Relaxed structures from a DFT study of these cases:
- NaNbO3 (Cc)
- perovskite NaNbO3; stress-free
- ilmenite-type NaNbO3; stress-free
- 4H hexagonal NaNbO3; stress-free
- defect-pyrochlore NaNbO3; stress-free

They can include metastable forms, forms that only their symmetry keeps from distorting, and reference structures, such as a clean host or a free molecule. Many lattices were held, and may come from another functional. Learned potentials proposed many of the starting structures, and made any amorphous part.

A crystal, started in the perovskite structure (NaNbO3), loosely relaxed in PBEsol with the lattice free:
{"group": "Pmc2_1", "cell": {"a": 7.747, "b": 5.508, "c": 5.566}, "sites": [["Na", "2a", 0, 0.2407, 0.4942], ["Na", "2b", 0.5, 0.2416, 0.4619], ["Nb", "4c", 0.2505, 0.2555, 0.9799], ["O", "2a", 0, 0.1886, 0.0042], ["O", "2b", 0.5, 0.3134, 0.0258], ["O", "4c", 0.219, 0.4611, 0.2951], ["O", "4c", 0.2826, 0.038, 0.7219]]}

A crystal, started in the perovskite structure (NaNbO3), loosely relaxed in PBEsol with the lattice free:
{"group": "Pna2_1", "cell": {"a": 5.515, "b": 5.453, "c": 7.872}, "sites": [["Na", "4a", 0.0218, 0.995, 0.9968], ["Nb", "4a", 0.0067, 0.5025, 0.747], ["O", "4a", 0.0126, 0.5668, 0.513], ["O", "4a", 0.2071, 0.211, 0.7311], ["O", "4a", 0.2234, 0.2177, 0.2989]]}

A crystal, started in the perovskite structure (NaNbO3), relaxed in PBEsol with the lattice free:
{"group": "Cc", "cell": {"a": 9.514, "b": 5.493, "c": 5.565, "beta": 124.75}, "sites": [["Na", "4a", 0.2651, 0.25, 0.5462], ["Nb", "4a", 0.0067, 0.25, 0.771], ["O", "4a", 0.0236, 0.4651, 0.4775], ["O", "4a", 0.2439, 0.1853, 0.9774], ["O", "4a", 0.459, 0.4703, 0.4773]]}

A crystal, started in the perovskite structure (NaNbO3), relaxed in r2SCAN+rVV10 with the lattice free:
{"group": "Cc", "cell": {"a": 9.467, "b": 5.467, "c": 5.556, "beta": 124.66}, "sites": [["Na", "4a", 0.2674, 0.25, 0.5547], ["Nb", "4a", 0.0069, 0.2501, 0.7718], ["O", "4a", 0.0268, 0.4606, 0.4743], ["O", "4a", 0.2433, 0.1771, 0.974], ["O", "4a", 0.4539, 0.4663, 0.4745]]}

A crystal, started in the perovskite structure (NaNbO3), relaxed in LDA with the lattice free:
{"group": "R3c", "cell": {"a": 5.424, "c": 13.589}, "sites": [["Na", "6a", 0, 0, 0.0224], ["Nb", "6a", 0, 0, 0.2608], ["O", "18b", 0.0964, 0.3385, 0.8305]]}

A crystal, started in the ilmenite structure (NaNbO3), relaxed in PBEsol with the lattice free:
{"group": "R-3", "cell": {"a": 5.333, "c": 15.633}, "sites": [["Na", "6c", 0, 0, 0.3587], ["Nb", "6c", 0, 0, 0.1492], ["O", "18f", 0.0115, 0.6127, 0.4281]]}

A crystal, started in the ilmenite structure (NaNbO3), loosely relaxed in r2SCAN+rVV10 with the lattice free:
{"group": "R-3", "cell": {"a": 5.328, "c": 15.36}, "sites": [["Na", "6c", 0, 0, 0.3579], ["Nb", "6c", 0, 0, 0.1478], ["O", "18f", 0.0117, 0.6164, 0.4271]]}

A crystal, started in the ilmenite structure (NaNbO3), loosely relaxed in LDA with the lattice free:
{"group": "R-3", "cell": {"a": 5.287, "c": 15.214}, "sites": [["Na", "6c", 0, 0, 0.3586], ["Nb", "6c", 0, 0, 0.1488], ["O", "18f", 0.0133, 0.6163, 0.4269]]}

A crystal, started in the hexagonal perovskite structure (NaNbO3), relaxed in PBEsol with the lattice free:
{"group": "Cc", "cell": {"a": 5.601, "b": 9.851, "c": 9.631, "beta": 90.21}, "sites": [["Na", "4a", 0.0026, 0.0148, 0.6077], ["Na", "4a", 0.4992, 0.1613, 0.2516], ["Nb", "4a", 0.0096, 0.3183, 0.0901], ["Nb", "4a", 0.4833, 0.1539, 0.8839], ["O", "4a", 0.0892, 0.1855, 0.2172], ["O", "4a", 0.1648, 0.4413, 0.2452], ["O", "4a", 0.2401, 0.1481, 0.7435], ["O", "4a", 0.2795, 0.2718, 0.4768], ["O", "4a", 0.2894, 0.3036, 0.9784], ["O", "4a", 0.417, 0.0117, 0.0064]]}

A crystal, started in the hexagonal perovskite structure (NaNbO3), loosely relaxed in r2SCAN+rVV10 with the lattice free:
{"group": "Cc", "cell": {"a": 5.507, "b": 9.831, "c": 9.703, "beta": 90.81}, "sites": [["Na", "4a", 0.0078, 0.3436, 0.772], ["Na", "4a", 0.4999, 0.4753, 0.0991], ["Nb", "4a", 0.0099, 0.3017, 0.0994], ["Nb", "4a", 0.4782, 0.1446, 0.8899], ["O", "4a", 0.1051, 0.1687, 0.2164], ["O", "4a", 0.1618, 0.4357, 0.2383], ["O", "4a", 0.2402, 0.1581, 0.7375], ["O", "4a", 0.2818, 0.2963, 0.4818], ["O", "4a", 0.2922, 0.2949, 0.9789], ["O", "4a", 0.3979, 0.008, 0.4874]]}

A crystal, started in the hexagonal perovskite structure (NaNbO3), loosely relaxed in LDA with the lattice free:
{"group": "Cc", "cell": {"a": 5.532, "b": 9.673, "c": 9.54, "beta": 90.23}, "sites": [["Na", "4a", 0.0031, 0.0109, 0.887], ["Na", "4a", 0.4956, 0.1633, 0.2525], ["Nb", "4a", 0.0103, 0.3241, 0.4128], ["Nb", "4a", 0.4842, 0.157, 0.6178], ["O", "4a", 0.0918, 0.1895, 0.2823], ["O", "4a", 0.1634, 0.4468, 0.2539], ["O", "4a", 0.2369, 0.1483, 0.7563], ["O", "4a", 0.286, 0.2705, 0.0268], ["O", "4a", 0.2962, 0.3108, 0.5221], ["O", "4a", 0.4125, 0.0167, 0.4878]]}

A crystal, started in the pyrochlore structure (NaNbO3), relaxed in PBEsol with the lattice free:
{"group": "Fd-3m", "origin": 2, "cell": {"a": 10.397}, "sites": [["Na", "16c", 0, 0, 0], ["Nb", "16d", 0, 0, 0.5], ["O", "48f", 0.0694, 0.375, 0.875]]}

A crystal, started in the pyrochlore structure (NaNbO3), loosely relaxed in r2SCAN+rVV10 with the lattice free:
{"group": "Fd-3m", "origin": 2, "cell": {"a": 10.379}, "sites": [["Na", "16c", 0, 0, 0], ["Nb", "16d", 0, 0, 0.5], ["O", "48f", 0.0704, 0.375, 0.875]]}

A crystal, started in the pyrochlore structure (NaNbO3), loosely relaxed in LDA with the lattice free:
{"group": "Fd-3m", "origin": 2, "cell": {"a": 10.31}, "sites": [["Na", "16c", 0, 0, 0], ["Nb", "16d", 0, 0, 0.5], ["O", "48f", 0.0704, 0.375, 0.875]]}
